Relaxed point defects in Fe2MnGe (Fm-3m)

Each is one defect in a periodic cell, named by the atoms that it adds and removes. Nearby atoms may have rearranged, and its site needn't be the most stable one. Unless it was free, the lattice is the bulk crystal's, which may come from another functional.

One Fe vacancy (Fe31Ge16Mn16, net moment 3.2 μB), relaxed in r2SCAN:
63
Lattice="5.7849 -5.7849 5.8026 5.7849 5.7849 5.8026 -5.7849 5.7849 5.8026" pbc="T T T"
Mn 0.062 0.062 0.091
Ge 0.043 0.043 2.824
Mn 2.804 0.089 2.849
Mn 0.089 2.804 2.849
Fe 1.441 -1.438 4.354
Fe 4.341 -1.449 4.362
Fe -1.438 1.441 4.354
Fe 1.446 1.446 4.412
Fe 4.33 1.452 4.354
Fe -1.449 4.341 4.362
Fe 1.452 4.33 4.354
Fe 4.348 4.348 4.368
Ge 2.898 -0.006 5.772
Mn 5.78 0.007 5.814
Ge -0.006 2.898 5.772
Mn 2.9 2.9 5.828
Mn 0.007 5.78 5.814
Fe 4.356 -1.464 7.25
Fe -1.464 4.356 7.25
Fe 7.225 -1.395 7.262
Fe 1.446 1.446 7.262
Fe 7.231 1.446 7.267
Fe 4.345 1.451 7.258
Fe 1.451 4.345 7.258
Fe 7.238 4.287 7.262
Fe 4.362 4.362 7.269
Fe -1.395 7.225 7.262
Fe 1.446 7.231 7.267
Fe 4.287 7.238 7.262
Ge 2.898 2.898 8.644
Ge 2.883 -2.877 8.669
Mn 2.904 -0.011 8.71
Ge 5.77 0.009 8.669
Mn 8.679 0.001 8.731
Ge -2.877 2.883 8.669
Mn -0.011 2.904 8.71
Mn 5.783 2.891 8.731
Ge 0.009 5.77 8.669
Mn 2.891 5.783 8.731
Mn 0.001 8.679 8.731
Fe 1.446 1.446 10.123
Fe 1.448 -1.425 10.169
Fe -1.425 1.448 10.169
Fe 4.317 1.445 10.169
Fe 7.231 1.446 10.163
Fe 1.445 4.317 10.169
Fe 4.329 4.329 10.17
Fe 1.446 7.231 10.163
Ge 2.86 0.032 11.599
Ge 8.68 0.002 11.562
Ge 0.032 2.86 11.599
Ge 5.782 2.89 11.562
Mn 8.671 2.898 11.617
Ge 2.89 5.782 11.562
Mn 5.777 5.777 11.63
Ge 0.002 8.68 11.562
Mn 2.898 8.671 11.617
Mn 2.831 2.831 11.696
Fe 4.315 4.315 13.072
Fe 7.226 4.333 13.06
Fe 4.333 7.226 13.06
Ge 2.849 2.849 14.429
Ge 5.779 5.779 14.447

One Mn vacancy (Fe32Ge16Mn15, net moment 3.7 μB), relaxed in r2SCAN:
63
Lattice="5.7849 -5.7849 5.8026 5.7849 5.7849 5.8026 -5.7849 5.7849 5.8026" pbc="T T T"
Fe -1.415 1.415 1.424
Fe 1.407 1.388 1.419
Fe 1.392 -1.392 1.469
Ge -0.016 0.017 2.928
Mn 2.892 0.007 2.931
Mn 0.007 2.878 2.914
Fe 4.278 4.326 4.341
Fe 1.454 -1.454 4.371
Fe 4.345 -1.444 4.363
Fe -1.479 1.479 4.368
Fe 1.464 1.465 4.373
Fe -1.397 4.327 4.362
Fe 1.449 4.336 4.367
Mn 2.907 -2.907 5.826
Mn -0.012 0.012 5.817
Ge 2.902 0.008 5.754
Mn 5.786 -0.001 5.833
Ge 0.009 2.883 5.779
Mn -2.992 2.992 5.772
Mn 0.001 5.784 5.833
Mn 2.904 2.899 5.857
Fe 1.445 -1.445 7.219
Fe 4.397 4.378 7.222
Fe 4.327 -1.456 7.265
Fe 7.223 -1.454 7.262
Fe -1.442 1.443 7.269
Fe 1.44 1.423 7.275
Fe 4.341 1.442 7.268
Fe 7.216 1.466 7.256
Fe 1.454 4.347 7.262
Fe -1.466 4.354 7.256
Fe -1.442 7.229 7.268
Fe 1.456 7.243 7.265
Ge 2.865 -2.865 8.688
Ge 0.036 -0.036 8.696
Ge 5.782 -0.003 8.657
Mn 8.657 0.008 8.708
Ge -2.894 2.894 8.666
Mn -0.007 2.913 8.708
Ge 2.899 2.896 8.652
Mn 5.778 2.893 8.734
Ge 0.004 5.788 8.657
Mn 2.907 5.778 8.717
Mn 2.835 -0.071 8.789
Mn 0.071 8.735 8.789
Fe -1.445 1.445 10.142
Fe 1.459 1.507 10.144
Fe 4.313 1.423 10.172
Fe 7.229 1.44 10.165
Fe 1.449 4.336 10.17
Fe 4.32 4.321 10.176
Fe 1.458 7.183 10.165
Fe -1.422 7.257 10.172
Fe 0.049 -0.049 11.338
Ge 2.839 -0.045 11.512
Ge 0.045 8.731 11.512
Ge 8.677 0.007 11.556
Ge -0.007 2.893 11.556
Ge 5.777 2.883 11.557
Ge 2.902 5.776 11.581
Mn 2.886 2.881 11.659
Fe 4.362 4.345 13.078
Ge 2.889 2.887 14.455

One Ge vacancy (Fe32Ge15Mn16, net moment 0.1 μB), relaxed in r2SCAN:
63
Lattice="5.7849 -5.7849 5.8026 5.7849 5.7849 5.8026 -5.7849 5.7849 5.8026" pbc="T T T"
Fe 1.447 1.446 1.471
Mn 2.881 0.003 2.915
Mn 0.003 2.88 2.915
Fe 2.879 2.878 3.007
Fe 4.354 -4.281 4.374
Fe 4.341 -1.446 4.37
Fe 4.333 1.404 4.364
Fe 1.464 1.463 4.353
Fe -1.445 4.34 4.37
Fe 1.405 4.333 4.364
Fe -4.28 4.353 4.374
Mn 2.992 2.992 5.727
Mn 2.895 -2.889 5.841
Mn 0.003 0.002 5.818
Ge 2.882 -0.002 5.772
Mn 5.792 -0.001 5.84
Mn -2.888 2.894 5.841
Ge -0.001 2.882 5.772
Mn 5.69 5.69 5.763
Mn 0 5.791 5.84
Fe 7.279 -1.461 7.304
Fe 4.346 -1.441 7.266
Fe 1.431 1.431 7.273
Fe 7.242 1.435 7.273
Fe 4.342 1.458 7.262
Fe -1.44 4.345 7.266
Fe 1.459 4.341 7.262
Fe 4.335 4.334 7.328
Fe 7.215 4.333 7.259
Fe 1.435 7.241 7.273
Fe 4.333 7.214 7.259
Fe -1.46 7.278 7.304
Ge 2.892 -2.886 8.662
Mn 2.898 0.004 8.722
Ge 5.777 0.015 8.663
Ge -2.885 2.892 8.662
Mn 0.005 2.897 8.722
Ge 2.877 2.876 8.675
Mn 5.792 2.882 8.739
Ge 0.016 5.777 8.663
Mn 2.883 5.791 8.739
Ge 5.78 5.779 8.682
Mn 8.747 -0.083 8.816
Mn -0.083 8.746 8.816
Fe 1.416 1.416 10.159
Fe 4.34 1.447 10.168
Fe 7.259 1.43 10.181
Fe 1.448 4.339 10.168
Fe 4.325 4.324 10.175
Fe 7.239 4.322 10.169
Fe 4.323 7.239 10.169
Fe 1.431 7.258 10.181
Ge 8.728 -0.048 11.534
Ge -0.048 8.727 11.534
Ge 2.911 0.019 11.579
Ge 0.019 2.911 11.579
Mn 2.868 2.867 11.627
Ge 5.789 2.887 11.557
Ge 2.888 5.789 11.557
Fe 4.288 4.287 13.045
Fe 7.207 4.344 13.076
Fe 4.344 7.207 13.076
Ge 5.729 5.729 14.503
